Relaxed point defects in Ba2Al2S5 (C2/c)

Each is one defect in a periodic cell, named by the atoms that it adds and removes. Nearby atoms may have rearranged, and its site needn't be the most stable one. Unless it was free, the lattice is the bulk crystal's, which may come from another functional.

Fe in place of one Al atom (Al15Ba16FeS40, charge -1, atomic moments summing to 3.6 μB), relaxed in r2SCAN:
72
Lattice="5.2139 7.4398 8.2984 -5.2139 7.4398 -8.2984 -10.0412 7.4398 8.2824" pbc="T T T"
Ba -3.86 9.422 -5.09
S -6.926 10.728 -4.566
S -3.422 6.791 -3.426
Al -8.24 9.274 -3.432
Al -5.63 11.938 -3.158
S -2.059 3.113 -2.216
S -9.703 10.532 -2.237
S -7.011 7.931 -2.092
S -4.36 10.564 -1.94
Al -0.787 4.492 -1.003
Ba -5.038 5.464 -0.983
Al -8.453 11.921 -1.019
Ba -1.876 8.673 -0.891
Ba -12.801 12.841 -0.884
Al -5.807 9.283 -0.743
S -0.514 11.586 -0.455
S -2.106 5.625 0.306
S -9.78 13.023 0.315
S -7.144 10.716 0.389
S -4.618 8.121 0.713
Al -1.794 13.018 0.675
Ba -5.67 13.744 0.927
S -3.268 11.788 1.909
S -0.56 14.373 2.021
S -8.217 16.421 2.049
S -0.705 8.852 2.152
Al -2.019 10.382 3.128
Ba -3.083 6.425 3.167
Ba -6.296 9.414 3.189
Ba -10.796 13.722 3.207
Al 0.663 13.026 3.384
S -4.198 15.536 3.408
S -9.324 10.705 3.728
S 0.909 5.616 3.822
S -6.7 13.024 3.803
S -3.406 9.378 4.505
S -0.709 11.616 4.525
S -10.951 16.706 4.451
S -5.803 6.764 4.875
Al -10.643 9.271 4.877
Ba 0.743 8.615 5.056
Al -8.02 11.913 5.138
Ba -3.764 12.864 5.087
Ba -6.898 16 5.065
S -1.831 5.918 6.219
S -9.436 7.922 6.222
S -9.417 13.346 6.201
S -6.758 10.537 6.36
Ba -4.357 8.544 7.345
S 2.2 6.788 7.56
Al -8.223 9.279 7.559
S -5.415 14.212 7.572
S -2.904 11.62 7.887
S -7.937 16.687 7.86
S -0.28 9.283 7.954
S -9.538 10.727 8.7
S -7.035 8.117 9.013
Al -4.232 13.054 9.033
Ba 2.663 9.414 9.24
Ba -8.129 13.818 9.236
Ba -5.062 16.907 9.227
Al -1.592 10.413 9.283
Fe -9.203 17.744 9.35
S -5.695 11.781 10.222
S -3.012 14.397 10.379
S -0.317 11.789 10.496
S -7.884 19.214 10.545
Al -4.419 10.4 11.429
Al -1.773 13.047 11.713
S -6.607 15.536 11.723
S -3.11 11.604 12.834
Ba -6.202 12.863 13.407

Fe in place of one Al atom (Al15Ba16FeS40, charge +1, atomic moments summing to 3.6 μB), loosely relaxed in r2SCAN:
72
Lattice="5.2139 7.4398 8.2984 -5.2139 7.4398 -8.2984 -10.0412 7.4398 8.2824" pbc="T T T"
Ba -3.823 9.494 -5.135
S -6.896 10.703 -4.56
S -3.471 6.775 -3.458
Al -8.223 9.263 -3.427
Al -5.602 11.916 -3.148
S -2.08 3.125 -2.244
S -9.677 10.538 -2.227
S -7.014 7.918 -2.067
S -4.333 10.53 -1.941
Al -0.81 4.491 -1.017
Al -8.413 11.92 -1.013
Ba -12.646 12.86 -1.008
Ba -5.107 5.449 -0.919
Ba -1.948 8.587 -0.942
Al -5.789 9.272 -0.728
S -0.471 11.651 -0.373
S -2.15 5.609 0.295
S -9.746 13.033 0.318
S -7.102 10.726 0.401
S -4.608 8.105 0.737
Al -1.856 13.048 0.734
S -12.292 15.505 0.705
Ba -5.716 13.778 0.941
S -3.306 11.767 1.913
S -0.609 8.935 2.044
S -8.234 16.388 2.062
S -0.67 14.4 2.154
Al -2.034 10.365 3.073
Ba -3.123 6.282 3.195
Ba -6.271 9.425 3.2
Ba -10.739 13.742 3.179
Fe 0.577 13.064 3.42
S -4.194 15.534 3.413
S -9.325 10.732 3.726
S 0.933 5.59 3.815
S -6.72 13.063 3.815
S -3.275 9.301 4.505
S -0.683 11.585 4.473
S -10.956 16.677 4.467
S -5.807 6.76 4.847
Al -10.661 9.289 4.85
Ba 0.734 8.53 5.091
Al -8.029 11.936 5.148
Ba -3.817 12.884 5.098
Ba -6.89 16.021 5.094
S -1.795 5.91 6.213
S -9.435 7.93 6.179
S -9.442 13.371 6.213
S -6.76 10.544 6.352
Ba -4.368 8.566 7.359
Al -8.228 9.266 7.536
S 2.213 6.802 7.582
S -5.44 14.195 7.565
S -0.311 9.29 7.929
S -2.925 11.59 7.877
S -7.818 16.843 8.016
S -9.554 10.713 8.668
Al -4.254 13.022 9.021
Ba 2.601 9.492 9.236
Ba -8.11 13.777 9.232
Ba -4.876 16.815 9.231
Al -1.623 10.381 9.288
Al -9.26 17.843 9.306
S -5.714 11.75 10.22
S -3.012 14.364 10.353
S -0.338 11.742 10.507
S -8.042 19.151 10.689
Al -4.436 10.372 11.429
Al -1.79 13.025 11.696
S -6.632 15.566 11.685
S -3.13 11.588 12.829
Ba -6.164 12.919 13.375

Fe in place of one Al atom (Al15Ba16FeS40, charge +3, atomic moments summing to 2 μB), loosely relaxed in r2SCAN:
72
Lattice="5.2139 7.4398 8.2984 -5.2139 7.4398 -8.2984 -10.0412 7.4398 8.2824" pbc="T T T"
Ba -3.621 9.749 -5.282
S -6.751 10.651 -4.639
Al -8.122 9.229 -3.603
S -4.865 7.339 -3.299
Al -5.528 11.895 -3.163
S -2.119 3.187 -2.258
S -6.663 7.875 -2.232
S -9.493 10.325 -2.227
S -4.198 10.566 -1.939
Al -8.327 11.823 -1.055
Al -0.795 4.514 -1.037
Ba -12.663 12.898 -0.993
Ba -5.104 5.258 -0.763
Ba -1.836 8.637 -0.826
Al -5.573 9.358 -0.65
S -0.429 11.619 -0.418
S -9.727 12.906 0.219
S -2.124 5.623 0.293
S -7.047 10.644 0.409
Al -1.921 12.904 0.637
S -4.56 8.033 0.75
Ba -5.691 13.744 0.94
S -3.361 11.639 1.81
S -0.762 14.378 1.995
S -0.512 9.017 2.122
S -8.278 16.314 2.103
Ba -10.426 13.771 3.038
Al -2.049 10.372 3.076
Ba -3.098 6.234 3.213
Ba -6.327 9.286 3.246
S -4.09 15.377 3.405
Fe 0.25 13.238 3.461
S -9.325 10.75 3.732
S 0.987 5.589 3.805
S -6.87 13.165 3.759
S -3.272 9.26 4.489
S -0.9 11.736 4.546
S -10.984 16.541 4.489
S -8.371 18.959 4.586
S -5.783 6.651 4.858
Al -10.683 9.341 4.857
Ba 0.721 8.51 5.113
Ba -4.07 12.645 5.125
Ba -6.823 16.056 5.133
Al -8.035 11.954 5.15
S -9.393 7.97 6.121
S -1.745 5.846 6.195
S -9.439 13.399 6.21
S -6.686 10.582 6.293
Ba -4.311 8.486 7.327
Al -8.177 9.301 7.473
S 2.228 6.789 7.554
S -5.376 14.179 7.606
S -2.95 11.532 7.923
S -0.349 9.245 7.954
S -7.75 16.959 8.097
S -9.527 10.722 8.601
S -7.03 8.11 8.95
Al -4.264 12.952 9.081
Ba 2.606 9.498 9.185
Ba -8.104 13.854 9.237
Al -1.669 10.302 9.338
Ba -4.855 16.818 9.274
Al -9.196 17.96 9.39
S -5.753 11.712 10.291
S -2.999 14.289 10.395
S -0.335 11.599 10.586
S -8.225 19.501 10.784
Al -4.467 10.307 11.483
Al -1.792 12.919 11.728
S -6.654 15.636 11.686
Ba -6.096 13.022 13.347

Fe in place of one Al atom (Al15Ba16FeS40, charge -3, atomic moments summing to 2.2 μB), loosely relaxed in r2SCAN:
72
Lattice="5.2139 7.4398 8.2984 -5.2139 7.4398 -8.2984 -10.0412 7.4398 8.2824" pbc="T T T"
Ba -3.799 9.445 -5.104
S -6.917 10.728 -4.558
S -3.46 6.867 -3.4
Al -8.269 9.311 -3.422
Al -5.618 11.93 -3.138
S -1.985 3.045 -2.277
S -9.728 10.555 -2.224
S -7.05 7.964 -2.075
S -4.337 10.563 -1.935
Al -0.773 4.414 -1.018
Al -8.461 11.913 -0.995
Ba -5.108 5.528 -0.945
Ba -1.782 8.599 -0.878
Al -5.8 9.308 -0.76
S -0.645 11.572 -0.42
S -2.215 5.416 0.257
S -9.784 13.021 0.332
S -7.137 10.718 0.403
S -4.584 8.159 0.678
Al -1.864 13.034 0.717
Ba -5.684 13.809 0.935
Fe 0.293 10.328 1.399
S -0.613 8.301 2.01
S -3.383 11.902 1.981
S -0.576 14.42 2.015
S -8.192 16.437 2.034
Al -1.685 10.542 2.859
Ba -2.972 6.466 3.11
Ba -6.058 9.524 3.148
Ba -10.922 13.592 3.23
Al 0.601 13.038 3.417
S -4.263 15.601 3.438
S -9.242 10.642 3.71
S 0.957 5.549 3.85
S -6.707 13.049 3.829
S -3.107 9.398 4.338
S -10.859 16.649 4.436
S -0.78 11.79 4.675
S -5.758 6.814 4.797
Ba 0.703 8.789 4.823
Al -10.563 9.201 4.858
Al -7.995 11.88 5.136
Ba -3.734 12.891 5.05
Ba -7.022 16.009 5.225
S -1.844 5.9 6.229
S -9.368 7.861 6.215
S -9.418 13.3 6.206
S -6.705 10.512 6.343
Ba -4.268 8.495 7.194
Al -8.167 9.234 7.544
S 2.175 6.86 7.582
S -5.43 14.203 7.589
Ba -7.713 20.119 7.586
S -0.31 9.316 7.886
S -2.956 11.609 7.875
S -7.995 16.84 7.986
S -9.5 10.68 8.677
S -6.97 8.096 8.994
Al -4.245 13.051 9.052
Ba 2.617 9.458 9.233
Ba -5.118 16.914 9.217
Al -1.599 10.429 9.255
Ba -8.198 13.966 9.277
S -5.704 11.798 10.266
S -2.967 14.425 10.316
S -0.311 11.802 10.464
S -8.013 19.134 10.647
Al -4.382 10.418 11.425
Al -1.757 13.078 11.68
S -6.532 15.472 11.717
S -3.091 11.649 12.837
Ba -6.246 12.843 13.483

Fe in place of one Al atom (Al15Ba16FeS40, charge -2, atomic moments summing to 2.9 μB), loosely relaxed in r2SCAN:
72
Lattice="5.2139 7.4398 8.2984 -5.2139 7.4398 -8.2984 -10.0412 7.4398 8.2824" pbc="T T T"
Ba -3.842 9.409 -5.091
S -6.917 10.74 -4.582
S -3.459 6.799 -3.417
Al -8.233 9.292 -3.439
Al -5.624 11.949 -3.167
S -2.035 3.107 -2.221
S -9.693 10.544 -2.247
S -7.013 7.934 -2.105
S -4.352 10.572 -1.953
Al -0.77 4.48 -0.995
Ba -5.032 5.482 -0.979
Al -8.444 11.921 -1.02
Ba -1.83 8.731 -0.837
Al -5.804 9.291 -0.763
S -0.541 11.595 -0.47
S -2.103 5.607 0.3
S -9.763 13.019 0.322
S -7.134 10.715 0.385
S -4.627 8.132 0.698
Al -1.787 13.017 0.668
Ba -5.669 13.754 0.931
Fe 0.706 10.258 1.127
S -3.273 11.805 1.919
S -0.563 14.381 2.022
S -8.203 16.427 2.037
S -0.791 8.764 2.199
Al -2.006 10.394 3.13
Ba -3.058 6.483 3.152
Ba -6.291 9.409 3.183
Ba -10.854 13.676 3.21
Al 0.677 12.999 3.355
S -4.199 15.554 3.412
S -9.304 10.696 3.722
S 0.91 5.628 3.814
S -6.688 13.008 3.812
S -10.931 16.686 4.439
S -3.442 9.443 4.513
S -0.711 11.631 4.545
S -5.807 6.749 4.856
Al -10.616 9.261 4.879
Ba 0.764 8.658 5.014
Al -8.011 11.901 5.145
Ba -3.76 12.873 5.084
Ba -6.924 15.997 5.115
S -1.831 5.923 6.212
S -9.427 7.9 6.219
S -9.41 13.337 6.202
S -6.756 10.516 6.36
Ba -4.379 8.528 7.332
Ba -7.629 20.137 7.48
S 2.187 6.81 7.572
Al -8.224 9.258 7.557
S -5.393 14.196 7.585
S -0.272 9.299 7.938
S -2.902 11.619 7.88
S -7.877 16.749 7.863
S -9.525 10.716 8.706
S -7.045 8.085 9.004
Al -4.225 13.039 9.049
Ba 2.668 9.418 9.234
Ba -8.153 13.942 9.225
Ba -5.097 16.935 9.211
Al -1.583 10.423 9.275
S -5.709 11.777 10.22
S -3.002 14.407 10.369
S -0.295 11.794 10.482
S -7.88 19.187 10.559
Al -4.416 10.401 11.417
Al -1.772 13.036 11.693
S -6.575 15.525 11.726
S -3.106 11.601 12.822
Ba -6.216 12.839 13.423

Fe in place of one Al atom (Al15Ba16FeS40, atomic moments summing to 4.4 μB), relaxed in r2SCAN:
72
Lattice="5.2139 7.4398 8.2984 -5.2139 7.4398 -8.2984 -10.0412 7.4398 8.2824" pbc="T T T"
Ba -3.846 9.421 -5.101
S -6.918 10.713 -4.558
S -3.401 6.761 -3.439
Al -8.245 9.268 -3.429
Al -5.623 11.926 -3.149
S -2.066 3.113 -2.222
S -9.702 10.535 -2.225
S -7.02 7.926 -2.086
S -4.352 10.545 -1.94
Al -0.797 4.489 -1.005
Ba -5.054 5.462 -0.966
Al -8.439 11.921 -1.014
Ba -12.707 12.911 -0.957
Ba -1.936 8.587 -0.937
Al -5.801 9.267 -0.738
S -0.503 11.608 -0.421
S -2.115 5.612 0.319
S -9.757 13.035 0.32
S -7.134 10.708 0.39
S -4.616 8.104 0.722
Al -1.824 13.054 0.717
Ba -5.686 13.743 0.928
S -3.266 11.766 1.911
S -0.64 8.909 2.085
S -0.581 14.387 2.051
S -8.233 16.417 2.062
Al -2.003 10.387 3.132
Ba -3.117 6.336 3.187
Ba -6.272 9.421 3.185
Ba -10.755 13.756 3.196
Al 0.631 13.036 3.399
S -4.208 15.537 3.408
S -9.327 10.716 3.739
S 0.909 5.613 3.825
S -6.709 13.045 3.804
S -3.337 9.295 4.475
S -0.7 11.602 4.536
S -10.949 16.713 4.47
S -5.808 6.769 4.86
Al -10.655 9.272 4.868
Ba 0.732 8.583 5.082
Al -8.019 11.926 5.142
Ba -3.777 12.884 5.095
Ba -6.884 16.006 5.062
S -1.819 5.913 6.219
S -9.431 7.934 6.215
S -9.425 13.357 6.211
S -6.752 10.546 6.354
Ba -4.34 8.562 7.341
S 2.2 6.781 7.56
Al -8.207 9.28 7.558
S -5.441 14.225 7.575
S -2.919 11.619 7.889
S -7.943 16.734 7.932
S -0.302 9.278 7.957
S -9.539 10.72 8.688
S -7.017 8.116 9.015
Al -4.248 13.057 9.028
Ba 2.647 9.426 9.243
Ba -8.125 13.753 9.242
Ba -4.981 16.877 9.245
Al -1.611 10.407 9.29
Fe -9.248 17.825 9.298
S -5.702 11.78 10.225
S -3.02 14.396 10.372
S -0.334 11.778 10.503
S -7.93 19.219 10.489
Al -4.427 10.402 11.437
Al -1.789 13.046 11.708
S -6.629 15.554 11.703
S -3.117 11.604 12.844
Ba -6.189 12.901 13.379

Fe in place of one Al atom (Al15Ba16FeS40, charge +2, atomic moments summing to 2.8 μB), loosely relaxed in r2SCAN:
72
Lattice="5.2139 7.4398 8.2984 -5.2139 7.4398 -8.2984 -10.0412 7.4398 8.2824" pbc="T T T"
Ba -3.768 9.547 -5.163
S -6.854 10.674 -4.572
S -3.433 6.692 -3.417
Al -8.18 9.253 -3.416
Al -5.579 11.891 -3.143
S -2.108 3.146 -2.271
S -9.65 10.535 -2.249
S -6.997 7.901 -2.039
S -4.3 10.504 -1.942
Al -0.83 4.49 -1.025
Al -8.386 11.913 -1.029
Ba -12.623 12.865 -1.03
Ba -5.185 5.47 -0.854
Ba -1.942 8.573 -0.918
Al -5.782 9.288 -0.717
S -0.489 11.615 -0.434
S -2.183 5.593 0.296
S -9.73 13.033 0.282
S -7.083 10.744 0.417
Al -1.905 12.954 0.675
S -4.611 8.124 0.762
Ba -5.726 13.799 0.953
S -3.345 11.727 1.887
S -0.584 8.965 2.059
S -0.616 14.219 2.143
S -8.256 16.368 2.078
Al -2.05 10.366 3.055
Ba -10.629 13.783 3.134
Ba -3.123 6.269 3.211
Ba -6.288 9.419 3.229
S -4.132 15.507 3.421
Fe 0.599 13.071 3.479
S -9.331 10.758 3.712
S 0.961 5.57 3.826
S -6.767 13.102 3.823
S -3.226 9.317 4.539
S -0.737 11.659 4.475
S -10.96 16.661 4.491
S -5.792 6.755 4.837
Al -10.667 9.321 4.838
Ba 0.718 8.508 5.106
Ba -3.884 12.853 5.129
Ba -6.864 16.057 5.104
Al -8.045 11.944 5.162
S -9.421 7.939 6.129
S -1.761 5.901 6.202
S -9.46 13.379 6.227
S -6.758 10.562 6.361
Ba -4.38 8.569 7.362
Al -8.25 9.277 7.515
S 2.25 6.844 7.609
S -5.455 14.191 7.571
S -0.355 9.283 7.913
S -2.958 11.578 7.901
S -7.768 16.894 8.049
S -9.591 10.697 8.665
S -7.108 8.069 8.985
Al -4.285 13.011 9.036
Ba 2.514 9.579 9.234
Ba -8.105 13.786 9.233
Ba -4.829 16.799 9.208
Al -1.652 10.359 9.296
Al -9.275 17.862 9.275
S -5.735 11.731 10.24
S -3.01 14.339 10.354
S -0.34 11.703 10.512
S -8.08 19.253 10.633
Al -4.446 10.361 11.448
Al -1.779 13.009 11.697
S -6.649 15.619 11.665
S -3.131 11.583 12.831
Ba -6.124 12.973 13.339
